Relaxed structures from a DFT study of C (Fd-3m); in tension along [210]

They can include metastable forms, forms that only their symmetry keeps from distorting, and reference structures, such as a clean host or a free molecule. Many lattices were held, and may come from another functional.

The crystal (C), relaxed in r2SCAN with its tensile strain held at 1% and its other strains free:
{"group": "C2/c", "cell": {"a": 3.564, "b": 3.555, "c": 2.518, "beta": 134.58}, "sites": [["C", "4e", 0, 0.1251, 0.75]]}

The crystal (C), relaxed in r2SCAN with its tensile strain held at 2.5% and its other strains free:
{"group": "C2/c", "cell": {"a": 3.572, "b": 3.55, "c": 2.521, "beta": 133.96}, "sites": [["C", "4e", 0, 0.1251, 0.75]]}

The crystal (C), relaxed in r2SCAN with its tensile strain held at 5% and its other strains free:
{"group": "C2/c", "cell": {"a": 3.589, "b": 3.543, "c": 2.526, "beta": 132.94}, "sites": [["C", "4e", 0, 0.1251, 0.75]]}

The crystal (C), relaxed in r2SCAN with its tensile strain held at 7.5% and its other strains free:
{"group": "C2/c", "cell": {"a": 3.61, "b": 3.536, "c": 2.529, "beta": 131.95}, "sites": [["C", "4e", 0, 0.1249, 0.75]]}

The crystal (C), relaxed in r2SCAN with its tensile strain held at 10% and its other strains free:
{"group": "C2/c", "cell": {"a": 3.635, "b": 3.53, "c": 2.532, "beta": 130.99}, "sites": [["C", "4e", 0, 0.1245, 0.75]]}

The crystal (C), relaxed in r2SCAN with its tensile strain held at 12.5% and its other strains free:
{"group": "C2/c", "cell": {"a": 3.665, "b": 3.525, "c": 2.534, "beta": 130.07}, "sites": [["C", "4e", 0, 0.124, 0.75]]}

The crystal (C), relaxed in r2SCAN with its tensile strain held at 15% and its other strains free:
{"group": "C2/c", "cell": {"a": 3.698, "b": 3.519, "c": 2.534, "beta": 129.18}, "sites": [["C", "4e", 0, 0.1233, 0.75]]}

The crystal (C), relaxed in r2SCAN with its tensile strain held at 17.5% and its other strains free:
{"group": "C2/c", "cell": {"a": 3.734, "b": 3.514, "c": 2.534, "beta": 128.33}, "sites": [["C", "4e", 0, 0.1224, 0.75]]}

The crystal (C), relaxed in r2SCAN with its tensile strain held at 20% and its other strains free:
{"group": "C2/c", "cell": {"a": 3.775, "b": 3.509, "c": 2.533, "beta": 127.51}, "sites": [["C", "4e", 0, 0.1214, 0.75]]}

The crystal (C), relaxed in r2SCAN with its tensile strain held at 22.5% and its other strains free:
{"group": "C2/c", "cell": {"a": 3.818, "b": 3.504, "c": 2.531, "beta": 126.72}, "sites": [["C", "4e", 0, 0.1201, 0.75]]}

The crystal (C), relaxed in r2SCAN with its tensile strain held at 27.5% and its other strains free:
{"group": "C2/c", "cell": {"a": 3.912, "b": 3.493, "c": 2.524, "beta": 125.25}, "sites": [["C", "4e", 0, 0.117, 0.75]]}

The crystal (C), relaxed in r2SCAN with its tensile strain held at 30% and its other strains free:
{"group": "C2/c", "cell": {"a": 3.965, "b": 3.486, "c": 2.519, "beta": 124.57}, "sites": [["C", "4e", 0, 0.115, 0.75]]}

The crystal (C), relaxed in r2SCAN with its tensile strain held at 25% and its other strains free:
{"group": "C2/c", "cell": {"a": 3.863, "b": 3.499, "c": 2.528, "beta": 125.97}, "sites": [["C", "4e", 0, 0.1187, 0.75]]}

The crystal (C), relaxed in PBEsol with its tensile strain held at 1% and its other strains free:
{"group": "C2/c", "cell": {"a": 3.559, "b": 3.55, "c": 2.515, "beta": 134.58}, "sites": [["C", "4e", 0, 0.1251, 0.75]]}

The crystal (C), relaxed in PBEsol with its tensile strain held at 2.5% and its other strains free:
{"group": "C2/c", "cell": {"a": 3.567, "b": 3.544, "c": 2.519, "beta": 133.95}, "sites": [["C", "4e", 0, 0.1252, 0.75]]}

The crystal (C), relaxed in PBEsol with its tensile strain held at 5% and its other strains free:
{"group": "C2/c", "cell": {"a": 3.583, "b": 3.535, "c": 2.523, "beta": 132.92}, "sites": [["C", "4e", 0, 0.1253, 0.75]]}

The crystal (C), relaxed in PBEsol with its tensile strain held at 7.5% and its other strains free:
{"group": "C2/c", "cell": {"a": 3.602, "b": 3.526, "c": 2.527, "beta": 131.92}, "sites": [["C", "4e", 0, 0.1253, 0.75]]}

The crystal (C), relaxed in PBEsol with its tensile strain held at 10% and its other strains free:
{"group": "C2/c", "cell": {"a": 3.627, "b": 3.518, "c": 2.53, "beta": 130.96}, "sites": [["C", "4e", 0, 0.125, 0.75]]}

The crystal (C), relaxed in PBEsol with its tensile strain held at 12.5% and its other strains free:
{"group": "C2/c", "cell": {"a": 3.655, "b": 3.511, "c": 2.532, "beta": 130.03}, "sites": [["C", "4e", 0, 0.1246, 0.75]]}

The crystal (C), relaxed in PBEsol with its tensile strain held at 15% and its other strains free:
{"group": "C2/c", "cell": {"a": 3.687, "b": 3.503, "c": 2.533, "beta": 129.14}, "sites": [["C", "4e", 0, 0.1241, 0.75]]}

The crystal (C), relaxed in PBEsol with its tensile strain held at 17.5% and its other strains free:
{"group": "C2/c", "cell": {"a": 3.723, "b": 3.496, "c": 2.533, "beta": 128.28}, "sites": [["C", "4e", 0, 0.1234, 0.75]]}

The crystal (C), relaxed in PBEsol with its tensile strain held at 20% and its other strains free:
{"group": "C2/c", "cell": {"a": 3.763, "b": 3.488, "c": 2.533, "beta": 127.46}, "sites": [["C", "4e", 0, 0.1225, 0.75]]}

The crystal (C), relaxed in PBEsol with its tensile strain held at 22.5% and its other strains free:
{"group": "C2/c", "cell": {"a": 3.806, "b": 3.48, "c": 2.532, "beta": 126.67}, "sites": [["C", "4e", 0, 0.1214, 0.75]]}

The crystal (C), relaxed in PBEsol with its tensile strain held at 27.5% and its other strains free:
{"group": "C2/c", "cell": {"a": 3.901, "b": 3.456, "c": 2.525, "beta": 125.21}, "sites": [["C", "4e", 0, 0.1187, 0.75]]}

The crystal (C), relaxed in PBEsol with its tensile strain held at 30% and its other strains free:
{"group": "C2/c", "cell": {"a": 3.955, "b": 3.438, "c": 2.521, "beta": 124.55}, "sites": [["C", "4e", 0, 0.1172, 0.75]]}

The crystal (C), relaxed in PBEsol with its tensile strain held at 25% and its other strains free:
{"group": "C2/c", "cell": {"a": 3.851, "b": 3.469, "c": 2.529, "beta": 125.92}, "sites": [["C", "4e", 0, 0.1202, 0.75]]}

The crystal (C), relaxed in RPBE with its tensile strain held at 1% and its other strains free:
{"group": "C2/c", "cell": {"a": 3.593, "b": 3.585, "c": 2.539, "beta": 134.58}, "sites": [["C", "4e", 0, 0.1251, 0.75]]}

The crystal (C), relaxed in RPBE with its tensile strain held at 2.5% and its other strains free:
{"group": "C2/c", "cell": {"a": 3.602, "b": 3.579, "c": 2.542, "beta": 133.95}, "sites": [["C", "4e", 0, 0.1251, 0.75]]}

The crystal (C), relaxed in RPBE with its tensile strain held at 5% and its other strains free:
{"group": "C2/c", "cell": {"a": 3.619, "b": 3.572, "c": 2.547, "beta": 132.94}, "sites": [["C", "4e", 0, 0.1251, 0.75]]}

The crystal (C), relaxed in RPBE with its tensile strain held at 7.5% and its other strains free:
{"group": "C2/c", "cell": {"a": 3.64, "b": 3.565, "c": 2.551, "beta": 131.94}, "sites": [["C", "4e", 0, 0.1249, 0.75]]}

The crystal (C), relaxed in RPBE with its tensile strain held at 10% and its other strains free:
{"group": "C2/c", "cell": {"a": 3.665, "b": 3.559, "c": 2.553, "beta": 130.99}, "sites": [["C", "4e", 0, 0.1245, 0.75]]}

The crystal (C), relaxed in RPBE with its tensile strain held at 12.5% and its other strains free:
{"group": "C2/c", "cell": {"a": 3.694, "b": 3.554, "c": 2.555, "beta": 130.06}, "sites": [["C", "4e", 0, 0.124, 0.75]]}

The crystal (C), relaxed in RPBE with its tensile strain held at 15% and its other strains free:
{"group": "C2/c", "cell": {"a": 3.728, "b": 3.549, "c": 2.556, "beta": 129.17}, "sites": [["C", "4e", 0, 0.1232, 0.75]]}

The crystal (C), relaxed in RPBE with its tensile strain held at 17.5% and its other strains free:
{"group": "C2/c", "cell": {"a": 3.764, "b": 3.544, "c": 2.555, "beta": 128.32}, "sites": [["C", "4e", 0, 0.1223, 0.75]]}

The crystal (C), relaxed in RPBE with its tensile strain held at 20% and its other strains free:
{"group": "C2/c", "cell": {"a": 3.805, "b": 3.539, "c": 2.554, "beta": 127.49}, "sites": [["C", "4e", 0, 0.1213, 0.75]]}

The crystal (C), relaxed in RPBE with its tensile strain held at 25% and its other strains free:
{"group": "C2/c", "cell": {"a": 3.894, "b": 3.531, "c": 2.549, "beta": 125.96}, "sites": [["C", "4e", 0, 0.1185, 0.75]]}

The crystal (C), relaxed in RPBE with its tensile strain held at 27.5% and its other strains free:
{"group": "C2/c", "cell": {"a": 3.944, "b": 3.527, "c": 2.545, "beta": 125.23}, "sites": [["C", "4e", 0, 0.1166, 0.75]]}

The crystal (C), relaxed in RPBE with its tensile strain held at 22.5% and its other strains free:
{"group": "C2/c", "cell": {"a": 3.848, "b": 3.535, "c": 2.552, "beta": 126.7}, "sites": [["C", "4e", 0, 0.12, 0.75]]}
